Relaxed structures: Pm-3m TiRe(100) on Pm-3m FeNi3(100)

5 cells of TiRe(100) on 4 of FeNi3(100), with [02-1] along [010]; the film is strained by +1.2% and +1.2% in the plane and −1.3% along its normal. The learned potential PET-MAD placed the film on the substrate, for up to three pairs of terminations. DFT then relaxed up to 6 Å on each side of the interface, with the rest of the substrate held and the rest of the film rigid, and the same atoms of each slab alone.

The interface (16 Fe, 48 Ni, 20 Re and 20 Ti atoms), relaxed in r2SCAN+rVV10:
104
Lattice="7.0092 0 0 0 7.0092 0 0 0 38.4" pbc="T T F"
Ni 1.752 0 6.804
Ni 5.257 0 6.804
Ni 0 1.752 6.804
Ni 3.505 1.752 6.804
Ni 1.752 3.505 6.804
Ni 5.257 3.505 6.804
Ni 0 5.257 6.804
Ni 3.505 5.257 6.804
Fe 0 0 8.556
Fe 3.505 0 8.556
Ni 1.752 1.752 8.556
Ni 5.257 1.752 8.556
Fe 0 3.505 8.556
Fe 3.505 3.505 8.556
Ni 1.752 5.257 8.556
Ni 5.257 5.257 8.556
Ni 1.752 0 10.309
Ni 5.257 0 10.309
Ni 0 1.752 10.309
Ni 3.505 1.752 10.309
Ni 1.752 3.505 10.309
Ni 5.257 3.505 10.309
Ni 0 5.257 10.309
Ni 3.505 5.257 10.309
Fe 0 0 12.061
Fe 3.505 0 12.061
Ni 1.752 1.752 12.061
Ni 5.257 1.752 12.061
Fe 0 3.505 12.061
Fe 3.505 3.505 12.061
Ni 1.752 5.257 12.061
Ni 5.257 5.257 12.061
Ni 1.752 0 13.813
Ni 5.257 0 13.813
Ni 0 1.752 13.813
Ni 3.505 1.752 13.813
Ni 1.752 3.505 13.813
Ni 5.257 3.505 13.813
Ni 0 5.257 13.813
Ni 3.505 5.257 13.813
Ni 1.76 1.76 15.548
Ni 5.25 1.751 15.55
Fe 3.507 3.513 15.57
Fe 6.993 3.512 15.557
Ni 5.244 5.247 15.557
Ni 1.756 5.26 15.553
Fe 3.508 7.004 15.559
Fe 7.006 6.99 15.565
Ni 6.998 1.747 17.23
Ni 3.519 1.763 17.287
Ni 1.745 3.541 17.271
Ni 5.231 3.506 17.34
Ni 6.977 5.228 17.306
Ni 1.782 7.003 17.263
Ni 5.233 6.973 17.291
Ni 3.51 5.257 17.355
Fe 0 0.016 18.945
Ni 1.758 1.776 18.88
Ni 5.276 1.716 18.979
Fe 0.022 3.368 19.046
Ni 1.699 5.333 19.018
Fe 3.586 0.097 19.191
Fe 3.344 3.511 19.197
Ni 5.22 5.172 19.195
Re 1.557 0.635 20.901
Re 4.982 3.077 20.966
Re 0.217 4.748 20.991
Re 3.238 5.466 21.007
Re 5.768 6.959 21.018
Ti 2.444 3.45 22.44
Ti 3.797 0.719 22.524
Ti 6.706 2.073 22.538
Ti 5.239 4.93 22.708
Ti 1.037 6.246 22.818
Re 4.54 2.77 24.028
Re 5.895 0.017 24.108
Re 1.746 1.386 24.054
Re 0.353 4.147 24.09
Re 3.149 5.545 24.101
Ti 3.828 0.679 25.616
Ti 6.634 2.077 25.617
Ti 2.439 3.46 25.609
Ti 5.225 4.87 25.65
Ti 1.027 6.268 25.674
Re 1.73 1.368 27.164
Re 4.533 2.77 27.164
Re 0.328 4.172 27.164
Re 3.131 5.573 27.164
Re 5.935 6.975 27.164
Ti 3.834 0.671 28.669
Ti 6.638 2.073 28.669
Ti 2.432 3.475 28.669
Ti 5.236 4.877 28.669
Ti 1.03 6.279 28.669
Re 1.729 1.369 30.308
Re 4.532 2.771 30.308
Re 0.327 4.173 30.308
Re 3.13 5.574 30.308
Re 5.934 6.976 30.308
Ti 3.833 0.668 31.642
Ti 6.637 2.07 31.642
Ti 2.431 3.472 31.642
Ti 5.235 4.873 31.642
Ti 1.029 6.275 31.642

The strained slab of Pm-3m TiRe(100) alone (20 Re and 20 Ti atoms), relaxed in r2SCAN+rVV10:
40
Lattice="7.0092 0 0 0 7.0092 0 0 0 24" pbc="T T F"
Re 2.29 1.222 6.722
Re 6.659 4.244 6.7
Re 4.425 2.906 6.793
Re 3.442 5.719 6.766
Re 5.693 6.64 6.764
Ti 6.621 2.032 8.192
Ti 2.37 3.456 8.232
Ti 1.036 6.261 8.173
Ti 3.896 0.682 8.403
Ti 5.156 4.842 8.49
Re 1.722 1.355 9.732
Re 0.31 4.142 9.733
Re 4.512 2.752 9.825
Re 3.07 5.562 9.803
Re 5.979 6.975 9.787
Ti 6.64 2.062 11.318
Ti 2.401 3.449 11.325
Ti 1.017 6.265 11.311
Ti 3.82 0.658 11.354
Ti 5.227 4.855 11.373
Re 1.719 1.356 12.861
Re 4.523 2.758 12.861
Re 0.317 4.16 12.861
Re 3.121 5.561 12.861
Re 5.925 6.963 12.861
Ti 3.823 0.659 14.366
Ti 6.627 2.061 14.366
Ti 2.422 3.463 14.366
Ti 5.225 4.865 14.366
Ti 1.02 6.266 14.366
Re 1.718 1.357 16.005
Re 4.522 2.759 16.005
Re 0.316 4.16 16.005
Re 3.12 5.562 16.005
Re 5.924 6.964 16.005
Ti 3.822 0.656 17.339
Ti 6.626 2.058 17.339
Ti 2.421 3.459 17.339
Ti 5.224 4.861 17.339
Ti 1.019 6.263 17.339

The interface (16 Fe, 48 Ni, 20 Re and 20 Ti atoms), relaxed in r2SCAN+rVV10:
104
Lattice="7.0092 0 0 0 7.0092 0 0 0 38.4" pbc="T T F"
Fe 0 0 6.765
Fe 3.505 0 6.765
Ni 1.752 1.752 6.765
Ni 5.257 1.752 6.765
Fe 0 3.505 6.765
Fe 3.505 3.505 6.765
Ni 1.752 5.257 6.765
Ni 5.257 5.257 6.765
Ni 1.752 0 8.518
Ni 5.257 0 8.518
Ni 0 1.752 8.518
Ni 3.505 1.752 8.518
Ni 1.752 3.505 8.518
Ni 5.257 3.505 8.518
Ni 0 5.257 8.518
Ni 3.505 5.257 8.518
Fe 0 0 10.27
Fe 3.505 0 10.27
Ni 1.752 1.752 10.27
Ni 5.257 1.752 10.27
Fe 0 3.505 10.27
Fe 3.505 3.505 10.27
Ni 1.752 5.257 10.27
Ni 5.257 5.257 10.27
Ni 1.752 0 12.022
Ni 5.257 0 12.022
Ni 0 1.752 12.022
Ni 3.505 1.752 12.022
Ni 1.752 3.505 12.022
Ni 5.257 3.505 12.022
Ni 0 5.257 12.022
Ni 3.505 5.257 12.022
Fe 0 0 13.774
Fe 3.505 0 13.774
Ni 1.752 1.752 13.774
Ni 5.257 1.752 13.774
Fe 0 3.505 13.774
Fe 3.505 3.505 13.774
Ni 1.752 5.257 13.774
Ni 5.257 5.257 13.774
Ni 5.266 0.007 15.521
Ni 3.509 1.743 15.523
Ni 0.006 1.75 15.516
Ni 1.749 3.502 15.518
Ni 5.267 3.506 15.525
Ni 0 5.261 15.525
Ni 3.496 5.254 15.521
Ni 1.744 7.001 15.519
Ni 5.266 5.29 17.249
Ni 1.732 1.726 17.259
Ni 5.312 1.746 17.268
Fe 0.016 3.503 17.303
Fe 3.505 3.486 17.255
Ni 1.712 5.256 17.286
Fe 3.487 6.99 17.274
Fe 0.02 0.01 17.355
Ni 3.526 1.749 18.893
Ni 3.499 5.19 18.922
Ni 5.224 0.01 19.04
Ni 1.782 3.445 19.017
Ni 5.283 3.578 18.964
Ni 6.951 5.264 19.105
Ni 0.076 1.82 19.158
Ni 1.746 6.972 19.169
Re 5.098 2.219 20.855
Re 1.562 4.922 20.927
Re 6.823 0.155 20.953
Re 2.38 1.58 21.002
Re 3.737 6.363 20.976
Ti 6.017 5.146 22.399
Ti 0.361 2.409 22.468
Ti 3.26 3.755 22.494
Ti 1.79 6.647 22.728
Ti 4.603 0.907 22.808
Re 5.321 3.073 24.009
Re 1.097 4.463 23.985
Re 6.717 0.237 24.079
Re 2.461 1.719 24.081
Re 3.926 5.824 24.065
Ti 0.392 2.375 25.589
Ti 3.204 3.768 25.588
Ti 6.016 5.149 25.583
Ti 1.788 6.561 25.634
Ti 4.604 0.953 25.653
Re 6.707 0.257 27.137
Re 2.502 1.659 27.137
Re 5.305 3.06 27.137
Re 1.1 4.462 27.137
Re 3.904 5.864 27.137
Ti 4.606 0.962 28.642
Ti 0.401 2.364 28.642
Ti 3.204 3.766 28.642
Ti 6.008 5.167 28.642
Ti 1.802 6.569 28.642
Re 6.706 0.258 30.28
Re 2.501 1.66 30.28
Re 5.304 3.061 30.28
Re 1.099 4.463 30.28
Re 3.903 5.865 30.28
Ti 4.605 0.959 31.615
Ti 0.4 2.361 31.615
Ti 3.203 3.762 31.615
Ti 6.007 5.164 31.615
Ti 1.802 6.566 31.615
